Relaxed structures from a DFT study of an ordered monolayer of the aminosilane C14H16F17NSi (O-H* + R-SiMe2(NMe2) → O-SiMe2R* + HNMe2, R = 1H,1H,2H,2H-perfluorodecyl) on hydroxylated α-Al2O3(0001), with 15.3 bridging OH per nm²

They can include metastable forms, forms that only their symmetry keeps from distorting, and reference structures, such as a clean host or a free molecule. Many lattices were held, and may come from another functional. Learned potentials proposed many of the starting structures, and made any amorphous part.

A free molecule (14 C, 17 F, 16 H, 1 N and 1 Si atoms), relaxed in rev-vdW-DF2:
49
pbc="F F F"
C 1.377 -1.225 -4.532
N 0.505 -0.079 -4.747
C 1.071 0.87 -5.691
Si -1.213 -0.249 -4.51
C -2.02 -1.47 -5.694
C -2.018 1.438 -4.679
C -1.465 -0.906 -2.752
C -0.768 -0.041 -1.697
C -0.863 -0.634 -0.307
F -2.184 -0.73 0.101
F -0.341 -1.914 -0.293
C -0.103 0.193 0.774
F 1.242 0.077 0.526
F -0.45 1.513 0.631
C -0.377 -0.213 2.262
F -1.588 0.3 2.635
F -0.426 -1.572 2.36
C 0.71 0.307 3.269
F 1.055 1.585 2.935
F 1.815 -0.49 3.168
C 0.225 0.303 4.764
F -0.506 -0.825 4.995
F -0.568 1.396 4.966
C 1.401 0.345 5.801
F 1.953 -0.902 5.884
F 2.354 1.219 5.361
C 0.956 0.789 7.235
F 0.78 2.14 7.243
F -0.228 0.185 7.553
C 1.981 0.438 8.363
F 1.623 1.082 9.496
F 1.994 -0.888 8.612
F 3.227 0.834 8.014
H 0.951 -1.909 -3.783
H 1.555 -1.807 -5.461
H 2.364 -0.895 -4.158
H 1.23 0.429 -6.699
H 2.055 1.226 -5.332
H 0.42 1.748 -5.803
H -1.922 -1.136 -6.74
H -3.095 -1.59 -5.482
H -1.554 -2.466 -5.618
H -3.069 1.378 -4.354
H -1.517 2.199 -4.059
H -2.019 1.797 -5.72
H -1.098 -1.944 -2.692
H -2.549 -0.955 -2.55
H -1.205 0.969 -1.658
H 0.302 0.081 -1.936

A free molecule (14 C, 17 F, 16 H, 1 N and 1 Si atoms), relaxed in rev-vdW-DF2:
49
pbc="F F F"
C 2.436 -1.354 -4.381
N 1.768 -0.08 -4.588
C 2.646 1.055 -4.371
Si 0.04 -0.01 -4.732
C -0.551 -1.079 -6.158
C -0.487 1.773 -4.99
C -0.772 -0.686 -3.153
C -0.281 0.042 -1.897
C -0.834 -0.557 -0.619
F -0.521 -1.9 -0.538
F -2.215 -0.46 -0.585
C -0.29 0.127 0.671
F -0.39 1.487 0.512
F 1.041 -0.19 0.788
C -1.015 -0.251 2.008
F -1.279 -1.588 2.017
F -2.198 0.433 2.068
C -0.182 0.092 3.294
F 0.406 1.313 3.129
F 0.792 -0.853 3.45
C -1.045 0.135 4.605
F -1.926 -0.906 4.591
F -1.743 1.309 4.63
C -0.189 0.038 5.917
F 0.937 0.798 5.773
F 0.181 -1.263 6.105
C -0.948 0.53 7.196
F -0.966 1.892 7.202
F -2.234 0.068 7.167
C -0.311 0.058 8.544
F -0.501 -1.263 8.736
F 1.016 0.319 8.558
F -0.896 0.728 9.562
H 3.298 -1.469 -5.067
H 2.824 -1.459 -3.346
H 1.749 -2.194 -4.568
H 2.119 2.001 -4.55
H 3.515 1.019 -5.057
H 3.05 1.079 -3.336
H -1.651 -1.077 -6.219
H -0.156 -0.708 -7.116
H -0.231 -2.127 -6.048
H -0.224 2.428 -4.145
H -1.582 1.813 -5.109
H -0.04 2.2 -5.9
H -0.539 -1.762 -3.075
H -1.87 -0.611 -3.234
H 0.82 0.004 -1.828
H -0.569 1.104 -1.913

A free molecule (14 C, 17 F, 16 H, 1 N and 1 Si atoms), relaxed in rev-vdW-DF2:
49
pbc="F F F"
C 1.436 -0.786 -6.32
N 0.398 0.147 -5.912
C 0.697 1.511 -6.323
Si -0.578 -0.164 -4.506
C -2.08 0.963 -4.539
C -1.111 -1.965 -4.513
C 0.4 0.175 -2.911
C -0.376 -0.107 -1.619
C 0.444 0.184 -0.377
F 1.583 -0.604 -0.344
F 0.863 1.501 -0.373
C -0.325 -0.067 0.955
F -0.941 -1.291 0.873
F -1.301 0.893 1.067
C 0.544 -0.058 2.259
F 1.205 -1.251 2.346
F 1.461 0.949 2.185
C -0.29 0.14 3.574
F -0.622 1.46 3.687
F -1.435 -0.599 3.491
C 0.482 -0.293 4.871
F 1.782 0.109 4.77
F 0.444 -1.655 4.968
C -0.117 0.315 6.188
F -1.48 0.268 6.124
F 0.273 1.621 6.284
C 0.338 -0.439 7.484
F 1.666 -0.748 7.389
F -0.378 -1.593 7.597
C 0.14 0.371 8.806
F 0.348 -0.453 9.858
F 1.016 1.394 8.887
F -1.12 0.86 8.879
H 1.567 -0.759 -7.418
H 1.168 -1.816 -6.043
H 2.424 -0.554 -5.866
H 1.638 1.896 -5.874
H -0.118 2.193 -6.041
H 0.813 1.564 -7.421
H -2.603 0.895 -5.506
H -1.821 2.019 -4.365
H -2.797 0.67 -3.754
H -1.568 -2.237 -5.478
H -1.863 -2.145 -3.728
H -0.273 -2.655 -4.326
H 1.318 -0.438 -2.932
H 0.73 1.229 -2.926
H -0.69 -1.161 -1.566
H -1.289 0.51 -1.556

A free molecule (14 C, 17 F, 16 H, 1 N and 1 Si atoms), relaxed in rev-vdW-DF2:
49
pbc="F F F"
C 0.112 -0.6 -7.095
N 0.589 -0.147 -5.799
C 1.852 0.568 -5.902
Si -0.469 0.137 -4.45
C -1.965 -0.987 -4.594
C -1.046 1.93 -4.336
C 0.491 -0.276 -2.869
C -0.305 -0.011 -1.586
C 0.508 -0.29 -0.337
F 1.653 0.482 -0.328
F 0.911 -1.614 -0.292
C -0.265 0 0.986
F -1.492 -0.611 0.906
F -0.469 1.355 1.067
C 0.425 -0.485 2.307
F 0.25 -1.837 2.418
F 1.761 -0.219 2.244
C -0.146 0.194 3.602
F 0.355 1.462 3.688
F -1.506 0.262 3.505
C 0.215 -0.574 4.923
F -0.605 -1.66 5.035
F 1.509 -0.999 4.851
C 0.058 0.303 6.216
F 1.123 1.153 6.3
F -1.087 1.041 6.119
C -0.015 -0.537 7.537
F -1.264 -1.067 7.656
F 0.896 -1.555 7.483
C 0.278 0.284 8.836
F 1.584 0.61 8.921
F -0.464 1.415 8.858
F -0.045 -0.469 9.911
H -0.818 -1.173 -6.994
H 0.862 -1.259 -7.573
H -0.076 0.242 -7.796
H 2.199 0.904 -4.913
H 1.777 1.463 -6.556
H 2.638 -0.085 -6.326
H -1.674 -2.045 -4.694
H -2.594 -0.897 -3.693
H -2.599 -0.723 -5.454
H -1.749 2.087 -3.502
H -0.199 2.621 -4.19
H -1.564 2.231 -5.262
H 0.79 -1.337 -2.916
H 1.425 0.311 -2.847
H -1.209 -0.639 -1.538
H -0.633 1.04 -1.526
